Relaxed structures from a DFT study of Hf(N(CH3)2)2(NH2) adsorbed on Hf/N-terminated HfN(100)

They can include metastable forms and reference structures, such as a clean host or a free molecule. Learned potentials proposed many of the starting structures, and made any amorphous part.

A slab (C4H14Hf41N43, net moment 0.8 μB), relaxed in rev-vdW-DF2 with the first 40 atoms held:
102
Lattice="10.1277 0 0 0 10.1277 0 0 0 25" pbc="T T F"
N 0.01 0 6
Hf 5.074 0 6
N 3.048 1.013 6
Hf 8.112 1.013 6
Hf 1.023 2.026 6
N 6.087 2.026 6
Hf 4.061 3.038 6
N 9.125 3.038 6
N 2.035 4.051 6
Hf 7.099 4.051 6
Hf 0.01 5.064 6
N 5.074 5.064 6
Hf 3.048 6.077 6
N 8.112 6.077 6
N 1.023 7.089 6
Hf 6.087 7.089 6
N 4.061 8.102 6
Hf 9.125 8.102 6
Hf 2.035 9.115 6
N 7.099 9.115 6
Hf 0.01 0 8.265
N 5.074 0 8.265
Hf 3.048 1.013 8.265
N 8.112 1.013 8.265
N 1.023 2.026 8.265
Hf 6.087 2.026 8.265
N 4.061 3.038 8.265
Hf 9.125 3.038 8.265
Hf 2.035 4.051 8.265
N 7.099 4.051 8.265
N 0.01 5.064 8.265
Hf 5.074 5.064 8.265
N 3.048 6.077 8.265
Hf 8.112 6.077 8.265
Hf 1.023 7.089 8.265
N 6.087 7.089 8.265
Hf 4.061 8.102 8.265
N 9.125 8.102 8.265
N 2.035 9.115 8.265
Hf 7.099 9.115 8.265
Hf 8.111 1.015 10.518
Hf 1.034 2.043 10.519
Hf 4.053 3.073 10.53
N 2.036 4.045 10.548
Hf 7.081 4.066 10.531
Hf 0.044 5.075 10.533
N 5.077 5.067 10.549
N 1.022 7.09 10.549
Hf 6.059 7.079 10.527
Hf 9.146 8.09 10.528
Hf 2.042 9.084 10.525
Hf 5.067 10.117 10.52
N 0.015 0.004 10.556
N 3.048 1.014 10.559
N 6.079 2.028 10.553
N 9.123 3.048 10.556
Hf 3.047 6.074 10.644
N 8.117 6.078 10.554
N 4.059 8.098 10.565
N 7.104 9.108 10.559
Hf 0.005 0.014 12.699
Hf 3.051 1.01 12.696
Hf 6.094 2.018 12.696
Hf 9.11 3.03 12.696
Hf 8.114 6.082 12.694
Hf 7.112 9.128 12.702
N 5.084 0.021 12.841
N 8.113 1.018 12.84
N 1.014 2.007 12.819
N 4.072 3.017 12.81
Hf 2.011 4.008 12.841
N 7.121 4.048 12.841
Hf 5.117 5.057 12.846
N 10.114 5.059 12.812
Hf 0.997 7.128 12.847
N 6.128 7.107 12.794
N 9.109 8.117 12.84
Hf 4.096 8.159 12.811
N 2.026 9.156 12.791
N 3.044 6.068 12.86
Hf 3.067 6.11 14.929
N 2.072 4.159 15.14
N 5.056 5.097 15.214
N 1.083 7.131 15.215
H 4.516 3.039 15.331
H 9.84 5.505 15.336
H 6.019 6.976 15.448
H 1.129 4.129 15.54
H 7.118 5.55 15.549
H 2.077 8.993 15.455
H 0.281 9.093 15.542
H 2.592 3.386 15.568
H 6.237 3.373 15.642
H 9.129 7.107 15.664
C 5.205 3.756 15.799
C 6.107 5.941 15.809
C 10.034 6.48 15.808
C 1.174 8.477 15.809
H 5.029 3.76 16.894
H 6.045 5.947 16.916
H 0.022 6.329 16.901
H 1.204 8.428 16.916

A slab (C4H14Hf41N43), relaxed in rev-vdW-DF2 with the first 40 atoms held:
102
Lattice="10.1277 0 0 0 10.1277 0 0 0 25" pbc="T T F"
N 0.01 0 6
Hf 5.074 0 6
N 3.048 1.013 6
Hf 8.112 1.013 6
Hf 1.023 2.026 6
N 6.087 2.026 6
Hf 4.061 3.038 6
N 9.125 3.038 6
N 2.035 4.051 6
Hf 7.099 4.051 6
Hf 0.01 5.064 6
N 5.074 5.064 6
Hf 3.048 6.077 6
N 8.112 6.077 6
N 1.023 7.089 6
Hf 6.087 7.089 6
N 4.061 8.102 6
Hf 9.125 8.102 6
Hf 2.035 9.115 6
N 7.099 9.115 6
Hf 0.01 0 8.265
N 5.074 0 8.265
Hf 3.048 1.013 8.265
N 8.112 1.013 8.265
N 1.023 2.026 8.265
Hf 6.087 2.026 8.265
N 4.061 3.038 8.265
Hf 9.125 3.038 8.265
Hf 2.035 4.051 8.265
N 7.099 4.051 8.265
N 0.01 5.064 8.265
Hf 5.074 5.064 8.265
N 3.048 6.077 8.265
Hf 8.112 6.077 8.265
Hf 1.023 7.089 8.265
N 6.087 7.089 8.265
Hf 4.061 8.102 8.265
N 9.125 8.102 8.265
N 2.035 9.115 8.265
Hf 7.099 9.115 8.265
Hf 5.067 0.031 10.531
Hf 8.093 1.021 10.524
Hf 1.054 2.034 10.531
N 9.125 3.035 10.55
N 2.038 4.048 10.546
Hf 7.075 4.036 10.528
Hf 0.025 5.053 10.526
Hf 3.049 6.048 10.525
Hf 6.082 7.079 10.522
Hf 9.125 8.099 10.517
Hf 2.045 9.127 10.522
N 0.005 0.005 10.557
N 3.051 1.016 10.554
N 6.084 2.028 10.559
Hf 4.057 3.029 10.624
N 5.068 5.057 10.57
N 8.116 6.067 10.556
N 1.028 7.091 10.551
N 4.061 8.1 10.557
N 7.095 9.114 10.553
Hf 9.127 3.038 12.693
Hf 8.124 6.082 12.705
Hf 1.02 7.097 12.702
Hf 4.063 8.099 12.704
Hf 7.1 9.097 12.702
Hf 10.12 10.116 12.702
Hf 3.013 0.936 12.812
N 8.127 1.003 12.83
N 0.991 2.014 12.795
Hf 1.999 4.077 12.831
N 7.113 4.063 12.817
Hf 5.106 5.128 12.772
N 10.121 5.071 12.828
N 3.045 6.093 12.8
N 9.125 8.098 12.845
N 5.089 10.1 12.814
Hf 6.123 2.001 12.856
N 4.056 3.041 12.887
N 6.092 7.097 12.856
N 2.026 9.092 12.862
N 6.03 2.286 15.105
Hf 3.869 2.785 15.073
N 2.031 4.109 15.14
H 0.874 2.346 15.387
H 6.69 3.018 15.386
H 10.052 3.879 15.434
H 3.004 5.969 15.416
H 1.206 6.065 15.441
H 6.189 1.478 15.718
C 0.887 3.393 15.724
C 2.092 5.446 15.734
H 2.563 9.964 16.223
N 3.388 1.68 16.731
H 0.929 3.396 16.83
H 2.081 5.397 16.84
C 2.809 0.424 17.122
H 4.186 3.488 17.487
H 1.875 0.559 17.712
H 3.498 9.948 17.752
C 3.752 2.523 17.852
H 4.526 2.067 18.505
H 2.885 2.795 18.491

A slab (C4H14Hf41N43), relaxed in rev-vdW-DF2 with the first 40 atoms held:
102
Lattice="10.1277 0 0 0 10.1277 0 0 0 25" pbc="T T F"
N 0.01 0 6
Hf 5.074 0 6
N 3.048 1.013 6
Hf 8.112 1.013 6
Hf 1.023 2.026 6
N 6.087 2.026 6
Hf 4.061 3.038 6
N 9.125 3.038 6
N 2.035 4.051 6
Hf 7.099 4.051 6
Hf 0.01 5.064 6
N 5.074 5.064 6
Hf 3.048 6.077 6
N 8.112 6.077 6
N 1.023 7.089 6
Hf 6.087 7.089 6
N 4.061 8.102 6
Hf 9.125 8.102 6
Hf 2.035 9.115 6
N 7.099 9.115 6
Hf 0.01 0 8.265
N 5.074 0 8.265
Hf 3.048 1.013 8.265
N 8.112 1.013 8.265
N 1.023 2.026 8.265
Hf 6.087 2.026 8.265
N 4.061 3.038 8.265
Hf 9.125 3.038 8.265
Hf 2.035 4.051 8.265
N 7.099 4.051 8.265
N 0.01 5.064 8.265
Hf 5.074 5.064 8.265
N 3.048 6.077 8.265
Hf 8.112 6.077 8.265
Hf 1.023 7.089 8.265
N 6.087 7.089 8.265
Hf 4.061 8.102 8.265
N 9.125 8.102 8.265
N 2.035 9.115 8.265
Hf 7.099 9.115 8.265
Hf 8.112 1.013 10.524
Hf 1.032 2.043 10.527
Hf 4.051 3.065 10.527
N 2.038 4.052 10.549
Hf 7.087 4.056 10.524
Hf 0.039 5.071 10.525
Hf 6.058 7.082 10.525
N 4.059 8.101 10.549
Hf 9.137 8.097 10.524
Hf 2.046 9.088 10.527
Hf 5.065 10.11 10.527
N 0.019 0.004 10.557
N 3.049 1.013 10.554
N 6.078 2.021 10.558
N 9.126 3.046 10.554
N 5.07 5.068 10.57
Hf 3.048 6.077 10.619
N 8.112 6.077 10.56
N 1.027 7.085 10.57
N 7.099 9.107 10.554
Hf -0.001 0.013 12.703
Hf 3.048 1.013 12.701
Hf 6.098 2.012 12.703
Hf 9.117 3.036 12.705
Hf 8.113 6.077 12.703
Hf 7.108 9.117 12.705
N 5.081 0.016 12.829
N 8.113 1.013 12.85
N 1.016 2.009 12.829
N 4.074 3.01 12.798
Hf 2.019 4.027 12.845
Hf 5.127 5.029 12.816
N 10.114 5.058 12.792
N 3.048 6.077 12.845
Hf 0.971 7.123 12.815
N 6.111 7.095 12.791
Hf 4.078 8.126 12.845
N 2.024 9.142 12.798
N 7.114 4.046 12.862
N 9.112 8.107 12.862
N 2.001 4.06 15.138
Hf 3.056 6.073 15.065
N 4.101 8.091 15.138
H 3.811 2.991 15.413
H 0.107 4.973 15.414
H 5.996 7.181 15.412
H 2.288 9.152 15.416
H 3.774 0.043 15.51
H 2.32 1.98 15.504
H 0.078 3.17 15.464
H 6.024 8.984 15.461
C 0.663 4.082 15.74
C 5.439 8.07 15.739
C 2.766 2.97 15.755
C 3.333 9.177 15.758
H 0.718 4.097 16.845
H 5.386 8.057 16.844
H 2.766 3.049 16.859
H 3.333 9.095 16.862
N 3.063 6.07 17.141
H 2.69 5.342 17.754
H 3.443 6.795 17.753

A slab (C4H14Hf41N43), relaxed in rev-vdW-DF2 with the first 40 atoms held:
102
Lattice="10.1277 0 0 0 10.1277 0 0 0 25" pbc="T T F"
N 0.01 0 6
Hf 5.074 0 6
N 3.048 1.013 6
Hf 8.112 1.013 6
Hf 1.023 2.026 6
N 6.087 2.026 6
Hf 4.061 3.038 6
N 9.125 3.038 6
N 2.035 4.051 6
Hf 7.099 4.051 6
Hf 0.01 5.064 6
N 5.074 5.064 6
Hf 3.048 6.077 6
N 8.112 6.077 6
N 1.023 7.089 6
Hf 6.087 7.089 6
N 4.061 8.102 6
Hf 9.125 8.102 6
Hf 2.035 9.115 6
N 7.099 9.115 6
Hf 0.01 0 8.265
N 5.074 0 8.265
Hf 3.048 1.013 8.265
N 8.112 1.013 8.265
N 1.023 2.026 8.265
Hf 6.087 2.026 8.265
N 4.061 3.038 8.265
Hf 9.125 3.038 8.265
Hf 2.035 4.051 8.265
N 7.099 4.051 8.265
N 0.01 5.064 8.265
Hf 5.074 5.064 8.265
N 3.048 6.077 8.265
Hf 8.112 6.077 8.265
Hf 1.023 7.089 8.265
N 6.087 7.089 8.265
Hf 4.061 8.102 8.265
N 9.125 8.102 8.265
N 2.035 9.115 8.265
Hf 7.099 9.115 8.265
N 0.01 0.003 10.549
Hf 8.12 0.979 10.528
Hf 1.016 2.001 10.52
Hf 4.068 3.036 10.522
Hf 7.106 4.053 10.523
Hf 0.006 5.077 10.52
Hf 3.042 6.075 10.513
Hf 6.114 7.093 10.526
Hf 2.009 9.106 10.525
Hf 5.092 10.116 10.519
N 3.055 1.004 10.552
N 6.096 2.019 10.551
N 9.128 3.026 10.555
N 2.032 4.041 10.556
N 5.078 5.07 10.561
N 8.12 6.082 10.588
N 1.015 7.092 10.578
N 4.06 8.099 10.558
Hf 9.124 8.107 10.629
N 7.093 9.11 10.556
Hf 3.062 1.011 12.695
Hf 6.081 2.033 12.697
Hf 9.132 3.027 12.695
Hf 2.05 4.03 12.703
Hf 5.071 5.05 12.714
Hf 4.06 8.091 12.696
Hf 0.047 0.006 12.844
N 8.109 1.01 12.814
N 1.038 2.027 12.828
N 4.068 3.027 12.849
N 0.03 5.01 12.803
Hf 8.108 6.014 12.809
Hf 1.067 7.036 12.792
N 6.061 7.072 12.807
N 9.119 8.116 12.842
N 2.074 9.119 12.794
N 5.058 10.123 12.816
N 7.105 4.029 12.859
N 3.061 6.057 12.851
Hf 7.062 9.107 12.852
Hf 9.193 8.014 15.051
N 7.195 8.979 15.119
N 10.119 10.08 15.152
H 8.441 1.25 15.293
H 6.492 8.326 15.485
H 1.832 9.064 15.457
H 1.941 0.724 15.579
H 10.012 2.021 15.646
H 7.07 9.86 15.63
C 9.419 1.089 15.766
H 0.094 4.886 15.846
C 1.305 9.966 15.807
N 9.653 6.755 16.586
C 10.094 5.398 16.811
H 9.273 0.945 16.857
H 1.207 9.919 16.91
H 9.36 4.824 17.415
H 0.935 5.367 17.351
H 9.107 8.527 17.625
C 9.461 7.492 17.827
H 0.272 7.589 18.41
H 8.699 7.023 18.482

A slab (C4H14Hf41N43), relaxed in rev-vdW-DF2 with the first 40 atoms held:
102
Lattice="10.1277 0 0 0 10.1277 0 0 0 25" pbc="T T F"
N 0.01 0 6
Hf 5.074 0 6
N 3.048 1.013 6
Hf 8.112 1.013 6
Hf 1.023 2.026 6
N 6.087 2.026 6
Hf 4.061 3.038 6
N 9.125 3.038 6
N 2.035 4.051 6
Hf 7.099 4.051 6
Hf 0.01 5.064 6
N 5.074 5.064 6
Hf 3.048 6.077 6
N 8.112 6.077 6
N 1.023 7.089 6
Hf 6.087 7.089 6
N 4.061 8.102 6
Hf 9.125 8.102 6
Hf 2.035 9.115 6
N 7.099 9.115 6
Hf 0.01 0 8.265
N 5.074 0 8.265
Hf 3.048 1.013 8.265
N 8.112 1.013 8.265
N 1.023 2.026 8.265
Hf 6.087 2.026 8.265
N 4.061 3.038 8.265
Hf 9.125 3.038 8.265
Hf 2.035 4.051 8.265
N 7.099 4.051 8.265
N 0.01 5.064 8.265
Hf 5.074 5.064 8.265
N 3.048 6.077 8.265
Hf 8.112 6.077 8.265
Hf 1.023 7.089 8.265
N 6.087 7.089 8.265
Hf 4.061 8.102 8.265
N 9.125 8.102 8.265
N 2.035 9.115 8.265
Hf 7.099 9.115 8.265
Hf 5.111 0.007 10.527
Hf 0.993 2.018 10.531
N 6.082 2.024 10.544
Hf 4.082 3.028 10.521
N 9.127 3.039 10.546
Hf 7.113 4.017 10.536
Hf 0 5.045 10.528
Hf 3.053 6.081 10.513
N 8.115 6.076 10.549
Hf 6.102 7.107 10.526
Hf 9.116 8.131 10.523
Hf 2.029 9.124 10.517
N 0.004 0.003 10.572
N 3.053 1.014 10.558
Hf 8.111 1.019 10.643
N 2.042 4.049 10.559
N 5.082 5.066 10.553
N 1.016 7.087 10.562
N 4.066 8.111 10.555
N 7.105 9.114 10.562
Hf 3.047 1.013 12.697
Hf 2.059 4.06 12.701
Hf 5.073 5.08 12.695
Hf 8.12 6.078 12.686
Hf 1.036 7.08 12.712
Hf 4.053 8.097 12.697
N 1.06 2.034 12.809
Hf 6.038 2.042 12.837
N 4.05 3.052 12.831
Hf 9.184 3.09 12.831
N 7.097 4.082 12.818
N 0.032 5.093 12.83
N 3.057 6.078 12.838
N 6.087 7.072 12.835
N 9.141 8.07 12.797
N 2.058 9.108 12.848
Hf 0.072 10.088 12.814
N 5.069 10.113 12.798
N 8.099 1.029 12.859
Hf 7.098 9.062 12.859
Hf 8.197 1.124 14.931
N 6.038 1.849 15.138
H 4.931 0.033 15.239
N 9.255 3.025 15.236
N 7.327 9.219 15.176
H 6.654 3.867 15.361
H 8.318 4.921 15.355
H 8.016 8.507 15.437
H 0.199 1.181 15.58
H 3.981 1.504 15.564
H 1.218 2.594 15.582
C 4.975 1.02 15.714
H 4.929 3.575 15.706
H 10.06 4.936 15.716
H 6.475 9.012 15.71
C 5.953 3.157 15.81
C 9.13 4.349 15.837
C 0.197 2.288 15.898
H 5.098 0.893 16.81
H 6.162 3.083 16.898
H 8.9 4.288 16.921
H 0.131 2.345 17.003
